Relaxed crystal structures

Pb3Ti2O7 (Cmc21), relaxed in r2SCAN+rVV10:
{"group": "Cmc2_1", "cell": {"a": 20.798, "b": 5.568, "c": 5.638}, "sites": [["Pb", "4a", 0, 0.2464, 0.07], ["Pb", "8b", 0.1854, 0.2313, 0.0763], ["Ti", "8b", 0.0953, 0.7469, 0.0466], ["O", "4a", 0, 0.7353, -0.0007], ["O", "8b", 0.1874, 0.7893, -0.0023], ["O", "8b", 0.0908, 1.0143, 0.2445], ["O", "8b", 0.099, 0.5063, 0.2697]]}

Pb5Ti4O13 (Pmmn), relaxed in r2SCAN+rVV10:
{"group": "Pmmn", "origin": 2, "cell": {"a": 3.851, "b": 35.309, "c": 4.342}, "sites": [["Pb", "2a", 0.25, 0.25, 0.3094], ["Pb", "4e", 0.25, 0.3589, 0.3099], ["Pb", "4e", 0.25, 0.4681, 0.2727], ["Ti", "4e", 0.75, 0.3045, 0.8512], ["Ti", "4e", 0.75, 0.4137, 0.8482], ["O", "2b", 0.75, 0.25, 0.9463], ["O", "4e", 0.75, 0.359, 0.946], ["O", "4e", 0.75, 0.4673, 0.9561], ["O", "4e", 0.25, 0.3045, 0.9461], ["O", "4e", 0.25, 0.4138, 0.9477], ["O", "4e", 0.75, 0.3045, 0.4471], ["O", "4e", 0.75, 0.4136, 0.4449]]}

Pb5Ti4O13 (C2), relaxed in r2SCAN+rVV10:
{"group": "C2", "cell": {"a": 35.807, "b": 3.901, "c": 4.103, "beta": 92.68}, "sites": [["Pb", "2a", 0, 0, 0], ["Pb", "4c", 0.1086, 0.9606, 0.1207], ["Pb", "4c", 0.2175, 0.9491, 0.2065], ["Ti", "4c", 0.0543, 0.4652, 0.5567], ["Ti", "4c", 0.1635, 0.4502, 0.61], ["O", "2b", 0, 0.4289, 0.5], ["O", "4c", 0.0536, 0.4416, 0.9999], ["O", "4c", 0.0548, 0.9444, 0.4973], ["O", "4c", 0.1089, 0.4434, 0.5099], ["O", "4c", 0.163, 0.4465, 0.0412], ["O", "4c", 0.1638, 0.9476, 0.5301], ["O", "4c", 0.2172, 0.4475, 0.5401]]}

Pb3Ti2O7 (Pmm2), relaxed in r2SCAN+rVV10:
{"group": "Pmm2", "cell": {"a": 3.835, "b": 19.714, "c": 4.431}, "sites": [["Pb", "1a", 0, 0, 0], ["Pb", "1d", 0.5, 0.5, 0.4433], ["Pb", "2g", 0, 0.1945, 0.0011], ["Pb", "2g", 0, 0.3899, 0.965], ["Ti", "2h", 0.5, 0.0972, 0.5438], ["Ti", "2h", 0.5, 0.2915, 0.5409], ["O", "1b", 0, 0.5, 0.7213], ["O", "1c", 0.5, 0, 0.6443], ["O", "2g", 0, 0.0973, 0.644], ["O", "2g", 0, 0.2922, 0.6462], ["O", "2h", 0.5, 0.0972, 0.1489], ["O", "2h", 0.5, 0.1945, 0.6438], ["O", "2h", 0.5, 0.2913, 0.1473], ["O", "2h", 0.5, 0.3877, 0.6537]]}

Ba7Ti4O15 (I4/mmm), relaxed in r2SCAN+rVV10:
{"group": "I4/mmm", "cell": {"a": 3.977, "c": 48.131}, "sites": [["Ba", "2b", 0, 0, 0.5], ["Ba", "4e", 0, 0, 0.4175], ["Ba", "4e", 0, 0, 0.3357], ["Ba", "4e", 0, 0, 0.2219], ["Ti", "4e", 0, 0, 0.0415], ["Ti", "4e", 0, 0, 0.125], ["O", "2a", 0, 0, 0], ["O", "4e", 0, 0, 0.0828], ["O", "4e", 0, 0, 0.1653], ["O", "4e", 0, 0, 0.2775], ["O", "8g", 0, 0.5, 0.0415], ["O", "8g", 0, 0.5, 0.1247]]}

Ba2TiO4 (I4/mmm), relaxed in r2SCAN+rVV10:
{"group": "I4/mmm", "cell": {"a": 3.991, "c": 13.286}, "sites": [["Ba", "4e", 0, 0, 0.3549], ["Ti", "2a", 0, 0, 0], ["O", "4c", 0, 0.5, 0], ["O", "4e", 0, 0, 0.1485]]}

Ba5Ti3O10(O2) (Cm), relaxed in r2SCAN+rVV10:
{"group": "Cm", "cell": {"a": 5.615, "b": 5.612, "c": 18.333, "beta": 90.03}, "sites": [["Ba", "2a", 0, 0, 0], ["Ba", "2a", 0.0005, 0, 0.7831], ["Ba", "2a", 0.001, 0, 0.2151], ["Ba", "2a", 0.0016, 0, 0.5717], ["Ba", "2a", 0.5034, 0, 0.4047], ["Ti", "2a", 0.4906, 0, 0.893], ["Ti", "2a", 0.4961, 0, 0.1138], ["Ti", "2a", 0.4955, 0, 0.6723], ["O", "2a", 0.0036, 0, 0.3544], ["O", "2a", 0.0036, 0, 0.4341], ["O", "2a", 0.5051, 0, 0.2167], ["O", "2a", 0.5053, 0, 0.5607], ["O", "2a", 0.5063, 0, 0.9982], ["O", "2a", 0.5067, 0, 0.7796], ["O", "4b", 0.2567, 0.2488, 0.1101], ["O", "4b", 0.2576, 0.2484, 0.6717], ["O", "4b", 0.2603, 0.2478, 0.8903]]}

Ba4Ti2O7(O2) (Pmma), relaxed in r2SCAN+rVV10:
{"group": "Pmma", "cell": {"a": 7.899, "b": 3.942, "c": 14.48}, "sites": [["Ba", "2e", 0.25, 0, 0.0183], ["Ba", "4j", 0.0038, 0.5, 0.2263], ["Ba", "2d", 0, 0.5, 0.5], ["Ti", "2e", 0.25, 0, 0.3623], ["Ti", "2e", 0.25, 0, 0.648], ["O", "4j", 0.9945, 0.5, 0.0505], ["O", "2e", 0.25, 0, 0.2101], ["O", "2e", 0.25, 0, 0.4922], ["O", "2e", 0.25, 0, 0.7745], ["O", "2f", 0.25, 0.5, 0.3556], ["O", "2f", 0.25, 0.5, 0.6377], ["O", "4i", -0.0003, 0, 0.3589]]}

Ba5Ti3O10(O2) (P4/nmm), relaxed in r2SCAN+rVV10:
{"group": "P4/nmm", "origin": 2, "cell": {"a": 5.599, "c": 18.45}, "sites": [["Ba", "2c", 0.25, 0.25, 0.0177], ["Ba", "4f", 0.75, 0.25, 0.1779], ["Ba", "4f", 0.75, 0.25, 0.3914], ["Ti", "2c", 0.25, 0.25, 0.2827], ["Ti", "2c", 0.25, 0.25, 0.5044], ["Ti", "2c", 0.25, 0.25, 0.7245], ["O", "4f", 0.75, 0.25, 0.0397], ["O", "2c", 0.25, 0.25, 0.168], ["O", "2c", 0.25, 0.25, 0.3867], ["O", "2c", 0.25, 0.25, 0.6059], ["O", "2c", 0.25, 0.25, 0.8248], ["O", "8j", -0.0005, -0.0005, 0.2807], ["O", "4e", 0, 0, 0.5]]}

Ba5Ti4O11(O2)2 (C2/m), relaxed in r2SCAN+rVV10:
{"group": "C2/m", "cell": {"a": 40.09, "b": 3.975, "c": 4.038, "beta": 94.1}, "sites": [["Ba", "2d", 0, 0.5, 0.5], ["Ba", "4i", 0.1, 0.5, 0.5713], ["Ba", "4i", 0.2045, 0.5, 0.6473], ["Ti", "4i", 0.0496, 0, 0.0119], ["Ti", "4i", 0.1483, 0, 0.1299], ["O", "2a", 0, 0, 0], ["O", "4i", 0.0496, 0.5, 0.0439], ["O", "4i", 0.0498, 0, 0.5538], ["O", "4i", 0.0993, 0, 0.0714], ["O", "4i", 0.1484, 0.5, 0.0927], ["O", "4i", 0.1509, 0, 0.5825], ["O", "4i", 0.1977, 0, 0.086], ["O", "4i", 0.2287, 0, 0.2951]]}

Ba6Ti4O13(O2) (P4/nmm), relaxed in r2SCAN+rVV10:
{"group": "P4/nmm", "origin": 2, "cell": {"a": 5.604, "c": 22.481}, "sites": [["Ba", "2c", 0.25, 0.25, 0.0145], ["Ba", "4f", 0.75, 0.25, 0.146], ["Ba", "4f", 0.75, 0.25, 0.3211], ["Ba", "2b", 0.75, 0.25, 0.5], ["Ti", "2c", 0.25, 0.25, 0.2319], ["Ti", "2c", 0.25, 0.25, 0.4139], ["Ti", "2c", 0.25, 0.25, 0.5939], ["Ti", "2c", 0.25, 0.25, 0.7741], ["O", "4f", 0.75, 0.25, 0.0326], ["O", "2c", 0.25, 0.25, 0.1378], ["O", "2c", 0.25, 0.25, 0.3172], ["O", "2c", 0.25, 0.25, 0.4973], ["O", "2c", 0.25, 0.25, 0.6769], ["O", "2c", 0.25, 0.25, 0.8564], ["O", "8j", -0.0005, -0.0005, 0.2302], ["O", "8j", -0.0001, -0.0001, 0.4102]]}

Ba6Ti4O13(O2) (P4/nmm), relaxed in r2SCAN+rVV10:
{"group": "P4/nmm", "origin": 2, "cell": {"a": 3.972, "c": 44.149}, "sites": [["Ba", "2c", 0.25, 0.25, 0.0388], ["Ba", "2c", 0.75, 0.75, 0.1106], ["Ba", "2c", 0.75, 0.75, 0.1989], ["Ba", "2c", 0.75, 0.75, 0.2888], ["Ba", "2c", 0.75, 0.75, 0.3789], ["Ba", "2c", 0.75, 0.75, 0.468], ["Ti", "2c", 0.25, 0.25, 0.1522], ["Ti", "2c", 0.25, 0.25, 0.2435], ["Ti", "2c", 0.25, 0.25, 0.3341], ["Ti", "2c", 0.25, 0.25, 0.4253], ["O", "2c", 0.75, 0.75, 0.0198], ["O", "2c", 0.75, 0.75, 0.0531], ["O", "2c", 0.25, 0.25, 0.108], ["O", "2c", 0.25, 0.25, 0.1985], ["O", "2c", 0.25, 0.25, 0.2888], ["O", "2c", 0.25, 0.25, 0.3792], ["O", "2c", 0.25, 0.25, 0.4692], ["O", "4f", 0.75, 0.25, 0.1529], ["O", "4f", 0.75, 0.25, 0.2436], ["O", "4f", 0.75, 0.25, 0.3341], ["O", "4f", 0.75, 0.25, 0.425]]}

Ba6Ti4O13(O2) (Pm), relaxed in r2SCAN+rVV10:
{"group": "Pm", "cell": {"a": 22.525, "b": 3.978, "c": 3.983, "beta": 89.62}, "sites": [["Ba", "1b", 0.0018, 0.5, 0.5], ["Ba", "1b", 0.1799, 0.5, 0.4929], ["Ba", "1b", 0.3639, 0.5, 0.4661], ["Ba", "1a", 0.5283, 0, 0.017], ["Ba", "1a", 0.704, 0, 0.0118], ["Ba", "1a", 0.8772, 0, 0.0046], ["Ti", "1a", 0.0868, 0, 0.0056], ["Ti", "1a", 0.2657, 0, 0.0004], ["Ti", "1b", 0.6119, 0.5, 0.5176], ["Ti", "1b", 0.7932, 0.5, 0.5145], ["O", "1a", 0.0044, 0, -0.0071], ["O", "1b", 0.0908, 0.5, -0.012], ["O", "1a", 0.0911, 0, 0.4835], ["O", "1a", 0.1825, 0, -0.0164], ["O", "1b", 0.2696, 0.5, -0.0254], ["O", "1a", 0.273, 0, 0.467], ["O", "1a", 0.3579, 0, 0.924], ["O", "1a", 0.4136, 0, 0.111], ["O", "1b", 0.53, 0.5, 0.5156], ["O", "1a", 0.616, 0, 0.5116], ["O", "1b", 0.6161, 0.5, 1.0099], ["O", "1b", 0.7083, 0.5, 0.5071], ["O", "1a", 0.7958, 0, 0.5033], ["O", "1b", 0.7958, 0.5, 1.0001], ["O", "1b", 0.8853, 0.5, 0.5001]]}

Ba6Ti4O13(O2) (Pmma), relaxed in r2SCAN+rVV10:
{"group": "Pmma", "cell": {"a": 8.014, "b": 21.164, "c": 4.087}, "sites": [["Ba", "2e", 0.25, 0, 0.1071], ["Ba", "4h", 0, 0.1313, 0.5], ["Ba", "4h", 0, 0.3145, 0.5], ["Ba", "2d", 0, 0.5, 0.5], ["Ti", "4k", 0.25, 0.2188, -0.021], ["Ti", "4k", 0.25, 0.4066, -0.025], ["O", "4i", 0.0577, 0, 0.6365], ["O", "4k", 0.25, 0.1283, 0.0188], ["O", "4k", 0.25, 0.3138, 0.0136], ["O", "2f", 0.25, 0.5, 0.013], ["O", "4k", 0.25, 0.2193, 0.5216], ["O", "4k", 0.25, 0.4067, 0.5238], ["O", "4g", 0, 0.2196, 0], ["O", "4g", 0, 0.4068, 0]]}

Ba4Ti2O7(O2) (Pmma), relaxed in r2SCAN+rVV10:
{"group": "Pmma", "cell": {"a": 8.064, "b": 13.224, "c": 4.109}, "sites": [["Ba", "2e", 0.25, 0, 0.1058], ["Ba", "4h", 0, 0.2094, 0.5], ["Ba", "2d", 0, 0.5, 0.5], ["Ti", "4k", 0.25, 0.3491, 0.9784], ["O", "4i", 0.0575, 0, 0.6358], ["O", "4k", 0.25, 0.2045, 0.0222], ["O", "2f", 0.25, 0.5, 0.0175], ["O", "4k", 0.25, 0.3498, 0.525], ["O", "4g", 0, 0.3502, 0]]}

Ba4Ti2O7(O2) (P4/nmm), relaxed in r2SCAN+rVV10:
{"group": "P4/nmm", "origin": 2, "cell": {"a": 3.961, "c": 28.241}, "sites": [["Ba", "2c", 0.25, 0.25, 0.0607], ["Ba", "2c", 0.75, 0.75, 0.1731], ["Ba", "2c", 0.75, 0.75, 0.311], ["Ba", "2c", 0.75, 0.75, 0.4501], ["Ti", "2c", 0.25, 0.25, 0.2386], ["Ti", "2c", 0.25, 0.25, 0.3827], ["O", "2c", 0.75, 0.75, 0.0311], ["O", "2c", 0.75, 0.75, 0.0831], ["O", "2c", 0.25, 0.25, 0.1693], ["O", "2c", 0.25, 0.25, 0.3108], ["O", "2c", 0.25, 0.25, 0.4517], ["O", "4f", 0.75, 0.25, 0.2396], ["O", "4f", 0.75, 0.25, 0.3824]]}
